Relaxed structures from a DFT study of SiH4 adsorbed on bare WC(0001), ending in W

They can include metastable forms and reference structures, such as a clean host or a free molecule. Learned potentials proposed many of the starting structures, and made any amorphous part.

A slab (C36H4SiW48), relaxed in r2SCAN+rVV10 with the first 36 atoms held:
89
Lattice="10.0706 0 0 -5.0353 8.7213 0 0 0 25" pbc="T T F"
W 0 0 5
W 5.035 0 5
W 2.518 1.454 5
W 7.553 1.454 5
W 0 2.907 5
W 5.035 2.907 5
W -2.518 4.361 5
W 2.518 4.361 5
W 0 5.814 5
W 5.035 5.814 5
W -2.518 7.268 5
W 2.518 7.268 5
C 1.679 0 6.416
C 6.714 0 6.416
C -0.839 1.454 6.416
C 4.196 1.454 6.416
C 1.679 2.907 6.416
C 6.714 2.907 6.416
C -0.839 4.361 6.416
C 4.196 4.361 6.416
C -3.357 5.814 6.416
C 1.679 5.814 6.416
C -0.839 7.268 6.416
C 4.196 7.268 6.416
W 0 0 7.833
W 5.035 0 7.833
W 2.518 1.454 7.833
W 7.553 1.454 7.833
W 0 2.907 7.833
W 5.035 2.907 7.833
W -2.518 4.361 7.833
W 2.518 4.361 7.833
W 0 5.814 7.833
W 5.035 5.814 7.833
W -2.518 7.268 7.833
W 2.518 7.268 7.833
C 1.68 0 9.252
C 6.715 0 9.252
C -0.838 1.453 9.251
C 4.198 1.455 9.253
C 1.677 2.91 9.252
C 6.713 2.911 9.258
C -0.843 4.364 9.256
C 4.198 4.363 9.259
C -3.357 5.814 9.265
C 1.678 5.814 9.255
C -0.841 7.269 9.255
C 4.198 7.264 9.256
W 2.517 1.458 10.66
W 7.554 1.452 10.664
W -0.001 2.907 10.663
W 5.034 2.909 10.674
W -2.521 4.365 10.687
W 2.519 4.363 10.671
W -0.002 5.817 10.671
W 5.037 5.814 10.681
W -2.518 7.269 10.672
W 2.518 7.264 10.667
W -5.033 8.718 10.664
W 0.001 8.72 10.665
C 1.677 0.012 12.09
C 4.191 1.442 12.089
C 9.235 1.444 12.097
C 1.675 2.91 12.096
C 6.705 2.884 12.106
C -0.824 4.362 12.102
C 4.195 4.365 12.125
C 1.669 5.81 12.107
C -0.834 7.264 12.109
C 4.199 7.259 12.11
C 1.682 8.714 12.095
C -3.353 5.817 12.155
W -0.006 0.012 13.442
W 7.561 1.43 13.448
W 2.52 1.469 13.441
W -0.001 2.904 13.449
W 5.057 0.016 13.451
W 5.024 2.859 13.462
W -2.485 4.319 13.494
W 2.491 4.356 13.46
W 0.009 5.798 13.464
W 4.989 5.834 13.546
W 2.517 7.263 13.451
W -2.489 7.358 13.498
H 5.908 4.216 14.451
Si -3.219 5.932 15.39
H 5.164 5.973 15.425
H -2.513 7.41 15.389
H -3.08 5.574 16.817

A slab (C36H4SiW48), relaxed in rev-vdW-DF2 with the first 36 atoms held:
89
Lattice="10.1008 0 0 -5.0504 8.7475 0 0 0 25.075" pbc="T T F"
W 0 0 5.015
W 5.05 0 5.015
W 2.526 1.458 5.015
W 7.576 1.458 5.015
W 0 2.916 5.015
W 5.05 2.916 5.015
W -2.526 4.374 5.015
W 2.526 4.374 5.015
W 0 5.831 5.015
W 5.05 5.831 5.015
W -2.526 7.29 5.015
W 2.526 7.29 5.015
C 1.684 0 6.435
C 6.734 0 6.435
C -0.842 1.458 6.435
C 4.209 1.458 6.435
C 1.684 2.916 6.435
C 6.734 2.916 6.435
C -0.841 4.374 6.435
C 4.209 4.374 6.435
C -3.367 5.831 6.435
C 1.684 5.831 6.435
C -0.842 7.29 6.435
C 4.209 7.29 6.435
W 0 0 7.856
W 5.05 0 7.856
W 2.526 1.458 7.856
W 7.576 1.458 7.856
W 0 2.916 7.856
W 5.05 2.916 7.856
W -2.526 4.374 7.856
W 2.526 4.374 7.856
W 0 5.831 7.856
W 5.05 5.831 7.856
W -2.526 7.29 7.856
W 2.526 7.29 7.856
C 1.684 0 9.279
C 6.734 0.002 9.279
C -0.842 1.459 9.279
C 4.21 1.46 9.28
C 1.684 2.917 9.279
C 6.734 2.916 9.282
C -0.844 4.375 9.28
C 4.209 4.374 9.282
C -3.367 5.833 9.282
C 1.685 5.832 9.279
C -0.842 7.29 9.279
C 4.21 7.289 9.281
W 0.001 -0.001 10.701
W 5.052 0.002 10.701
W 2.526 1.46 10.701
W 7.575 1.46 10.706
W -0.002 2.916 10.701
W 5.051 2.917 10.703
W -2.526 4.374 10.703
W 2.527 4.374 10.706
W -0.001 5.832 10.701
W 5.051 5.831 10.703
W -2.526 7.289 10.705
W 2.526 7.288 10.701
C 1.684 0.004 12.136
C -0.839 1.453 12.137
C 4.208 1.458 12.138
C 1.677 2.913 12.135
C -0.845 4.372 12.139
C 1.677 5.832 12.137
C -0.838 7.292 12.136
C 4.208 7.286 12.139
C 1.684 8.741 12.135
C 6.731 2.918 12.158
C 4.211 4.373 12.158
C 6.732 5.828 12.156
W 0.003 0.008 13.496
W 7.591 1.427 13.498
W 2.517 1.457 13.495
W 0.008 2.911 13.495
W 5.039 2.897 13.547
W -2.506 4.374 13.547
W 2.491 4.372 13.498
W 0.006 5.838 13.496
W 5.041 5.848 13.547
W -2.508 7.32 13.497
W 2.517 7.294 13.495
W 0.003 8.74 13.495
H 5.033 2.888 15.4
H -2.47 4.354 15.395
H 5.005 5.869 15.395
Si 5.895 4.379 15.456
H 5.899 4.385 16.945

A slab (C36H4SiW48), relaxed in vdW-DF2 with the first 36 atoms held:
89
Lattice="10.3133 0 0 -5.1566 8.9315 0 0 0 25.6025" pbc="T T F"
W 0 0 5.12
W 5.156 0 5.12
W 2.579 1.489 5.12
W 7.735 1.489 5.12
W 0 2.977 5.12
W 5.156 2.977 5.12
W -2.579 4.466 5.12
W 2.579 4.466 5.12
W 0 5.954 5.12
W 5.156 5.954 5.12
W -2.579 7.443 5.12
W 2.579 7.443 5.12
C 1.719 0 6.571
C 6.876 0 6.571
C -0.859 1.489 6.571
C 4.297 1.489 6.571
C 1.719 2.977 6.571
C 6.876 2.977 6.571
C -0.859 4.466 6.571
C 4.297 4.466 6.571
C -3.438 5.954 6.571
C 1.72 5.954 6.571
C -0.859 7.443 6.571
C 4.297 7.443 6.571
W 0 0 8.022
W 5.156 0 8.022
W 2.579 1.489 8.022
W 7.735 1.489 8.022
W 0 2.977 8.022
W 5.156 2.977 8.022
W -2.579 4.466 8.022
W 2.579 4.466 8.022
W 0 5.954 8.022
W 5.156 5.954 8.022
W -2.579 7.443 8.022
W 2.579 7.443 8.022
C 1.719 0 9.471
C 6.876 0.002 9.471
C -0.86 1.49 9.471
C 4.298 1.491 9.473
C 1.72 2.978 9.471
C 6.875 2.978 9.476
C -0.862 4.467 9.473
C 4.298 4.466 9.476
C -3.438 5.955 9.476
C 1.72 5.955 9.471
C -0.86 7.443 9.471
C 4.299 7.442 9.473
W 5.158 0.002 10.92
W 2.579 1.491 10.92
W 7.734 1.491 10.926
W -0.003 2.977 10.921
W 5.158 2.979 10.925
W 2.581 4.466 10.926
W 7.733 4.466 10.925
W -0.002 5.955 10.921
W 5.158 5.953 10.925
W -2.579 7.442 10.925
W 2.579 7.441 10.921
W -5.155 8.93 10.921
C 1.72 0.004 12.381
C 4.3 1.493 12.387
C 9.456 1.482 12.382
C 1.711 2.974 12.38
C 6.872 2.98 12.411
C -0.869 4.463 12.388
C 4.302 4.464 12.41
C 6.872 5.949 12.409
C 1.712 5.953 12.382
C -0.856 7.446 12.381
C 4.299 7.434 12.388
C 1.72 8.924 12.38
W 0.002 0.01 13.771
W 2.568 1.486 13.77
W 7.753 1.451 13.771
W 0.009 2.97 13.77
W 5.143 2.954 13.834
W -2.557 4.465 13.833
W 2.536 4.463 13.771
W 0.008 5.962 13.77
W 5.145 5.973 13.833
W 2.568 7.448 13.77
W -2.557 7.48 13.77
W 0.002 8.922 13.77
H 5.171 3.004 15.712
H 7.735 4.44 15.703
H 5.133 5.941 15.703
Si 6.021 4.474 15.772
H 6.029 4.488 17.249

A slab (C36H4SiW48), relaxed in RPBE with the first 36 atoms held:
89
Lattice="10.1612 0 0 -5.0806 8.7998 0 0 0 25.225" pbc="T T F"
W 0 0 5.045
W 5.08 0 5.045
W 2.541 1.467 5.045
W 7.621 1.467 5.045
W 0 2.933 5.045
W 5.08 2.933 5.045
W -2.541 4.4 5.045
W 2.541 4.4 5.045
W 0 5.866 5.045
W 5.08 5.866 5.045
W -2.541 7.333 5.045
W 2.541 7.333 5.045
C 1.694 0 6.474
C 6.774 0 6.474
C -0.847 1.467 6.474
C 4.234 1.467 6.474
C 1.694 2.933 6.474
C 6.774 2.933 6.474
C -0.847 4.4 6.474
C 4.234 4.4 6.474
C -3.387 5.866 6.474
C 1.694 5.866 6.474
C -0.847 7.333 6.474
C 4.234 7.333 6.474
W 0 0 7.904
W 5.08 0 7.904
W 2.541 1.467 7.904
W 7.621 1.467 7.904
W 0 2.933 7.904
W 5.08 2.933 7.904
W -2.541 4.4 7.904
W 2.541 4.4 7.904
W 0 5.866 7.904
W 5.08 5.866 7.904
W -2.541 7.333 7.904
W 2.541 7.333 7.904
C 1.694 0 9.334
C 6.775 0.001 9.334
C -0.847 1.467 9.334
C 4.235 1.469 9.335
C 1.694 2.935 9.334
C 6.774 2.934 9.338
C -0.849 4.401 9.335
C 4.234 4.4 9.338
C -3.387 5.867 9.338
C 1.694 5.867 9.334
C -0.847 7.333 9.334
C 4.236 7.332 9.336
W 5.083 0.002 10.762
W 2.541 1.469 10.762
W 7.62 1.468 10.768
W -0.002 2.933 10.762
W 5.081 2.934 10.766
W -2.541 4.4 10.765
W 2.541 4.4 10.768
W -0.002 5.868 10.762
W 5.081 5.866 10.766
W -2.541 7.333 10.767
W 2.541 7.331 10.762
W -5.079 8.799 10.762
C 1.695 0.004 12.207
C 4.233 1.466 12.208
C 9.317 1.46 12.207
C 1.686 2.931 12.206
C 6.773 2.933 12.231
C -0.849 4.398 12.209
C 4.234 4.399 12.231
C 1.686 5.865 12.207
C 6.773 5.864 12.23
C -0.844 7.336 12.207
C 4.233 7.33 12.209
C 1.695 8.792 12.206
W 0.002 0.007 13.57
W 7.638 1.433 13.574
W 2.533 1.466 13.57
W 0.006 2.928 13.57
W 5.068 2.912 13.624
W -2.519 4.401 13.624
W 2.502 4.398 13.574
W 0.005 5.872 13.57
W 5.07 5.886 13.623
W 2.532 7.336 13.57
W -2.522 7.366 13.573
W 0.003 8.793 13.57
H 5.06 2.899 15.483
H -2.49 4.393 15.481
Si 5.928 4.401 15.532
H 5.049 5.906 15.481
H 5.93 4.403 17.024

A slab (C36H4SiW48), relaxed in rev-vdW-DF2 with the first 36 atoms held:
89
Lattice="10.1008 0 0 -5.0504 8.7475 0 0 0 25.075" pbc="T T F"
W 0 0 5.015
W 5.05 0 5.015
W 2.526 1.458 5.015
W 7.576 1.458 5.015
W 0 2.916 5.015
W 5.05 2.916 5.015
W -2.526 4.374 5.015
W 2.526 4.374 5.015
W 0 5.831 5.015
W 5.05 5.831 5.015
W -2.526 7.29 5.015
W 2.526 7.29 5.015
C 1.684 0 6.435
C 6.734 0 6.435
C -0.842 1.458 6.435
C 4.209 1.458 6.435
C 1.684 2.916 6.435
C 6.734 2.916 6.435
C -0.841 4.374 6.435
C 4.209 4.374 6.435
C -3.367 5.831 6.435
C 1.684 5.831 6.435
C -0.842 7.29 6.435
C 4.209 7.29 6.435
W 0 0 7.856
W 5.05 0 7.856
W 2.526 1.458 7.856
W 7.576 1.458 7.856
W 0 2.916 7.856
W 5.05 2.916 7.856
W -2.526 4.374 7.856
W 2.526 4.374 7.856
W 0 5.831 7.856
W 5.05 5.831 7.856
W -2.526 7.29 7.856
W 2.526 7.29 7.856
C 6.734 0.003 9.28
C 4.211 1.46 9.282
C 9.258 1.457 9.28
C 1.684 2.916 9.279
C 6.735 2.917 9.287
C -0.845 4.375 9.284
C 4.208 4.375 9.284
C -3.365 5.832 9.29
C 1.683 5.832 9.28
C -0.844 7.29 9.283
C 4.21 7.287 9.282
C -3.366 8.745 9.281
W 5.051 0.003 10.701
W 2.526 1.458 10.697
W 7.574 1.461 10.705
W 0.001 2.913 10.696
W 5.049 2.917 10.703
W -2.527 4.375 10.716
W 2.526 4.373 10.701
W 0 5.835 10.7
W 5.05 5.833 10.708
W -2.528 7.288 10.711
W 2.524 7.292 10.697
W -5.05 8.745 10.699
C 1.682 0.003 12.137
C 6.734 0.002 12.139
C 9.261 1.446 12.137
C 4.208 1.462 12.132
C 1.681 2.909 12.131
C -0.814 4.371 12.129
C 1.684 5.834 12.127
C -0.841 7.301 12.147
C 4.204 7.286 12.136
C 6.717 2.91 12.164
C 4.202 4.372 12.156
C 6.715 5.832 12.182
W 0.007 0 13.492
W 5.063 0.011 13.496
W 7.601 1.44 13.505
W 2.524 1.456 13.484
W 0.005 2.902 13.488
W 5.014 2.901 13.546
W -2.495 4.358 13.521
W 2.477 4.376 13.489
W 0.016 5.833 13.498
W -2.516 7.333 13.519
W 2.513 7.292 13.486
W 4.991 5.845 13.554
H -1.659 5.833 14.521
H 5.006 2.952 15.439
Si 5.924 4.345 15.437
H 5.036 5.771 15.441
H 6.215 4.35 16.897

A slab (C36H4SiW48), relaxed in vdW-DF2 with the first 36 atoms held:
89
Lattice="10.3133 0 0 -5.1566 8.9315 0 0 0 25.6025" pbc="T T F"
W 0 0 5.12
W 5.156 0 5.12
W 2.579 1.489 5.12
W 7.735 1.489 5.12
W 0 2.977 5.12
W 5.156 2.977 5.12
W -2.579 4.466 5.12
W 2.579 4.466 5.12
W 0 5.954 5.12
W 5.156 5.954 5.12
W -2.579 7.443 5.12
W 2.579 7.443 5.12
C 1.719 0 6.571
C 6.876 0 6.571
C -0.859 1.489 6.571
C 4.297 1.489 6.571
C 1.719 2.977 6.571
C 6.876 2.977 6.571
C -0.859 4.466 6.571
C 4.297 4.466 6.571
C -3.438 5.954 6.571
C 1.72 5.954 6.571
C -0.859 7.443 6.571
C 4.297 7.443 6.571
W 0 0 8.022
W 5.156 0 8.022
W 2.579 1.489 8.022
W 7.735 1.489 8.022
W 0 2.977 8.022
W 5.156 2.977 8.022
W -2.579 4.466 8.022
W 2.579 4.466 8.022
W 0 5.954 8.022
W 5.156 5.954 8.022
W -2.579 7.443 8.022
W 2.579 7.443 8.022
C 6.876 0.003 9.472
C 4.299 1.491 9.474
C 9.453 1.487 9.472
C 1.719 2.977 9.47
C 6.877 2.978 9.481
C -0.863 4.467 9.477
C 4.297 4.467 9.478
C -3.436 5.955 9.485
C 1.718 5.955 9.472
C -0.862 7.444 9.476
C 4.299 7.44 9.475
C -3.437 8.929 9.473
W 5.158 0.003 10.92
W 2.579 1.49 10.915
W 7.733 1.491 10.924
W 0 2.975 10.915
W 5.156 2.979 10.926
W -2.58 4.467 10.938
W 2.58 4.465 10.92
W 0 5.958 10.919
W 5.157 5.955 10.931
W -2.58 7.441 10.931
W 2.578 7.444 10.916
W 5.157 8.928 10.918
C 1.719 0.003 12.382
C 6.876 0.001 12.383
C 4.299 1.497 12.379
C 9.456 1.476 12.382
C 1.715 2.97 12.375
C 6.859 2.973 12.419
C -0.835 4.464 12.376
C 4.292 4.464 12.409
C 1.718 5.955 12.372
C 6.858 5.952 12.44
C 4.295 7.433 12.384
C -0.858 7.454 12.394
W 0.006 0.001 13.766
W 5.172 0.011 13.768
W 2.578 1.488 13.757
W 7.765 1.461 13.779
W 0.003 2.963 13.761
W 5.111 2.955 13.828
W -2.554 4.434 13.807
W 2.524 4.466 13.761
W 0.027 5.955 13.774
W 5.092 5.972 13.838
W 2.566 7.445 13.759
W -2.571 7.508 13.794
H -1.692 5.968 14.758
H 5.122 3.111 15.752
Si 6.095 4.429 15.76
H 5.159 5.79 15.752
H 6.367 4.434 17.215

A slab (C36H4SiW48), relaxed in RPBE with the first 36 atoms held:
89
Lattice="10.1612 0 0 -5.0806 8.7998 0 0 0 25.225" pbc="T T F"
W 0 0 5.045
W 5.08 0 5.045
W 2.541 1.467 5.045
W 7.621 1.467 5.045
W 0 2.933 5.045
W 5.08 2.933 5.045
W -2.541 4.4 5.045
W 2.541 4.4 5.045
W 0 5.866 5.045
W 5.08 5.866 5.045
W -2.541 7.333 5.045
W 2.541 7.333 5.045
C 1.694 0 6.474
C 6.774 0 6.474
C -0.847 1.467 6.474
C 4.234 1.467 6.474
C 1.694 2.933 6.474
C 6.774 2.933 6.474
C -0.847 4.4 6.474
C 4.234 4.4 6.474
C -3.387 5.866 6.474
C 1.694 5.866 6.474
C -0.847 7.333 6.474
C 4.234 7.333 6.474
W 0 0 7.904
W 5.08 0 7.904
W 2.541 1.467 7.904
W 7.621 1.467 7.904
W 0 2.933 7.904
W 5.08 2.933 7.904
W -2.541 4.4 7.904
W 2.541 4.4 7.904
W 0 5.866 7.904
W 5.08 5.866 7.904
W -2.541 7.333 7.904
W 2.541 7.333 7.904
C 6.774 0.003 9.335
C 4.236 1.469 9.337
C 9.313 1.465 9.335
C 1.694 2.933 9.333
C 6.775 2.935 9.342
C -0.85 4.401 9.339
C 4.234 4.401 9.34
C -3.386 5.867 9.345
C 1.693 5.867 9.334
C -0.849 7.334 9.338
C 4.235 7.331 9.337
C -3.386 8.797 9.336
W 5.082 0.003 10.763
W 2.541 1.467 10.758
W 7.619 1.469 10.767
W 0 2.93 10.758
W 5.08 2.934 10.765
W -2.542 4.401 10.778
W 2.541 4.399 10.762
W 0 5.87 10.761
W 5.08 5.867 10.77
W -2.543 7.332 10.772
W 2.539 7.335 10.759
W 5.081 8.797 10.761
C 1.693 0.003 12.208
C 6.774 0.002 12.21
C 4.234 1.471 12.204
C 9.316 1.454 12.209
C 1.69 2.926 12.202
C 6.758 2.927 12.238
C -0.819 4.397 12.2
C 4.226 4.398 12.228
C 1.694 5.868 12.197
C -0.846 7.346 12.219
C 4.229 7.329 12.207
C 6.756 5.867 12.256
W 5.093 0.011 13.571
W 7.648 1.447 13.581
W 2.539 1.463 13.56
W 0.005 2.919 13.564
W 5.044 2.919 13.624
W -2.509 4.384 13.597
W 2.49 4.402 13.564
W 0.016 5.866 13.573
W 5.02 5.879 13.632
W 2.528 7.335 13.561
W -2.529 7.378 13.595
W -5.074 8.799 13.568
H -1.664 5.865 14.599
H 5.049 2.961 15.524
Si 5.955 4.371 15.518
H 5.075 5.811 15.525
H 6.232 4.378 16.985
